Relaxed structures: Fm-3m Pt(100) on I4/mmm Ca2ZnN2(001)

8 cells of Pt(100) on 5 of Ca2ZnN2(001), with [010] along [2-10]; the film is strained by +1.2% and +1.2% in the plane and −2.0% along its normal. The learned potential PET-MAD placed the film on the substrate, for up to three pairs of terminations. DFT then relaxed up to 6 Å on each side of the interface, with the rest of the substrate held and the rest of the film rigid, and the same atoms of each slab alone.

The interface (Ca40N40Pt48Zn20), relaxed in r2SCAN+rVV10:
148
Lattice="3.5633 7.1265 0 -7.1265 3.5633 0 0 0 48" pbc="T T F"
Ca 0.001 0.002 6.574
Ca -3.562 3.565 6.574
Ca 0.001 3.565 6.574
Ca -3.562 7.128 6.574
Ca 0.001 7.128 6.574
N -1.784 1.784 6.816
N -5.347 5.347 6.816
N -1.784 5.347 6.816
N 1.78 5.347 6.816
N -1.784 8.911 6.816
Zn -1.78 1.784 8.642
Zn -5.344 5.347 8.642
Zn -1.78 5.347 8.642
Zn 1.783 5.347 8.642
Zn -1.78 8.91 8.642
N -1.779 1.78 10.462
N -5.343 5.343 10.462
N -1.779 5.343 10.462
N 1.784 5.343 10.462
N -1.779 8.906 10.462
Ca 0 -0.001 10.665
Ca -3.563 3.562 10.665
Ca 0 3.562 10.665
Ca -3.563 7.126 10.665
Ca 0 7.126 10.665
Ca -1.782 1.782 12.831
Ca -5.345 5.345 12.831
Ca -1.782 5.345 12.831
Ca 1.782 5.345 12.831
Ca -1.782 8.908 12.831
N 0 0 13.044
N -3.563 3.563 13.044
N 0 3.563 13.044
N -3.563 7.127 13.044
N 0 7.127 13.044
Zn 0 0 14.87
Zn -3.563 3.563 14.87
Zn 0 3.563 14.87
Zn -3.563 7.127 14.87
Zn 0 7.127 14.87
N 0 0 16.697
N -3.563 3.563 16.697
N 0 3.563 16.697
N -3.563 7.127 16.697
N 0 7.127 16.697
Ca -1.782 1.782 16.909
Ca -5.345 5.345 16.909
Ca -1.782 5.345 16.909
Ca 1.782 5.345 16.909
Ca -1.782 8.908 16.909
Ca 0 0 19.096
Ca -3.563 3.563 19.096
Ca 0 3.563 19.096
Ca -3.563 7.127 19.096
Ca 0 7.127 19.096
N -1.782 1.782 19.309
N -5.345 5.345 19.309
N -1.782 5.345 19.309
N 1.782 5.345 19.309
N -1.782 8.908 19.309
Zn -1.782 1.782 21.135
Zn -5.345 5.345 21.135
Zn -1.782 5.345 21.135
Zn 1.782 5.345 21.135
Zn -1.782 8.908 21.135
N -1.782 1.782 22.961
N -5.345 5.345 22.961
N -1.782 5.345 22.961
N 1.782 5.345 22.961
N -1.782 8.908 22.961
Ca 0 0 23.174
Ca -3.563 3.563 23.174
Ca 0 3.563 23.174
Ca -3.563 7.127 23.174
Ca 0 7.127 23.174
Ca -1.775 1.788 25.337
Ca -1.771 5.338 25.343
N 0.005 3.562 25.419
Ca 1.772 5.342 25.364
Ca -5.341 5.351 25.369
Ca -1.792 8.916 25.355
N -0.004 0.005 25.628
N -3.564 3.563 25.581
N -3.563 7.126 25.612
N -0.005 7.131 25.56
Zn 0.031 3.543 27.218
Zn -3.554 3.512 27.399
Zn -3.466 7.117 27.436
Zn -0.073 7.25 27.373
Zn 3.507 7.113 27.452
N 0.021 3.555 28.986
N -3.639 3.682 29.214
N 0.045 7.16 29.178
N -0.028 0.037 29.293
N -3.584 7.202 29.259
Ca -1.688 1.792 29.39
Ca -1.675 5.281 29.37
Ca -1.901 9.094 29.449
Ca 1.692 5.256 29.541
Ca -5.391 5.44 29.711
Pt -3.271 3.245 31.188
Pt -0.391 7.561 31.152
Pt -3.09 7.098 31.262
Pt 3.326 7.097 31.39
Pt -0.816 2.453 32.11
Pt -1.57 5.059 32.17
Pt -5.425 6.795 32.23
Pt 1.077 5.76 32.254
Pt -1.686 9.42 32.674
Pt -6.074 4.675 33.628
Pt -3.982 8.673 33.704
Pt -2.788 3.223 33.761
Pt -3.488 5.942 33.82
Pt -0.823 7.073 33.761
Pt 1.899 7.719 33.837
Pt 0.068 4.127 34.05
Pt -0.8 2.328 35.748
Pt -4.396 4.122 35.686
Pt -1.738 5.077 35.742
Pt 1.024 5.96 35.723
Pt -5.215 6.806 35.73
Pt -2.531 7.759 35.731
Pt 0.074 8.652 35.709
Pt -3.406 10.36 35.728
Pt -2.571 3.261 37.638
Pt 0.101 4.152 37.638
Pt -6.135 5.043 37.638
Pt -3.462 5.933 37.638
Pt -0.79 6.824 37.638
Pt 1.883 7.715 37.638
Pt -4.353 8.606 37.638
Pt -1.681 9.497 37.638
Pt -0.789 2.37 39.56
Pt -4.352 4.151 39.56
Pt -1.679 5.042 39.56
Pt 0.993 5.933 39.56
Pt -5.243 6.824 39.56
Pt -2.57 7.715 39.56
Pt 0.102 8.605 39.56
Pt -3.461 10.387 39.56
Pt -2.571 3.263 41.434
Pt 0.102 4.153 41.434
Pt -6.134 5.044 41.434
Pt -3.462 5.935 41.434
Pt -0.789 6.826 41.434
Pt 1.883 7.717 41.434
Pt -4.353 8.607 41.434
Pt -1.68 9.498 41.434

The strained slab of Fm-3m Pt(100) alone (Pt48), relaxed in r2SCAN+rVV10:
48
Lattice="3.5633 7.1265 0 -7.1265 3.5633 0 0 0 23.04" pbc="T T F"
Pt -0.806 2.372 6.815
Pt -4.37 4.153 6.815
Pt -1.697 5.044 6.815
Pt 0.974 5.935 6.815
Pt -5.261 6.825 6.815
Pt -2.589 7.717 6.815
Pt 0.084 8.607 6.815
Pt -3.479 10.389 6.815
Pt -2.588 3.262 8.667
Pt 0.084 4.153 8.667
Pt -6.152 5.043 8.668
Pt -3.479 5.934 8.667
Pt -0.807 6.825 8.667
Pt 1.865 7.716 8.667
Pt -4.371 8.607 8.667
Pt -1.698 9.498 8.668
Pt -0.807 2.371 10.565
Pt -4.37 4.152 10.565
Pt -1.698 5.043 10.565
Pt 0.974 5.934 10.565
Pt -5.261 6.825 10.566
Pt -2.589 7.715 10.565
Pt 0.083 8.607 10.565
Pt -3.48 10.388 10.566
Pt -2.589 3.261 12.478
Pt 0.083 4.152 12.478
Pt -6.152 5.043 12.478
Pt -3.48 5.934 12.478
Pt -0.807 6.825 12.478
Pt 1.865 7.715 12.478
Pt -4.371 8.606 12.478
Pt -1.698 9.497 12.478
Pt -0.806 2.37 14.4
Pt -4.369 4.152 14.4
Pt -1.697 5.043 14.4
Pt 0.975 5.933 14.4
Pt -5.26 6.824 14.4
Pt -2.588 7.715 14.4
Pt 0.085 8.606 14.4
Pt -3.479 10.387 14.4
Pt -2.588 3.263 16.274
Pt 0.084 4.154 16.274
Pt -6.152 5.045 16.274
Pt -3.479 5.935 16.274
Pt -0.807 6.826 16.274
Pt 1.866 7.717 16.274
Pt -4.37 8.608 16.274
Pt -1.698 9.499 16.274
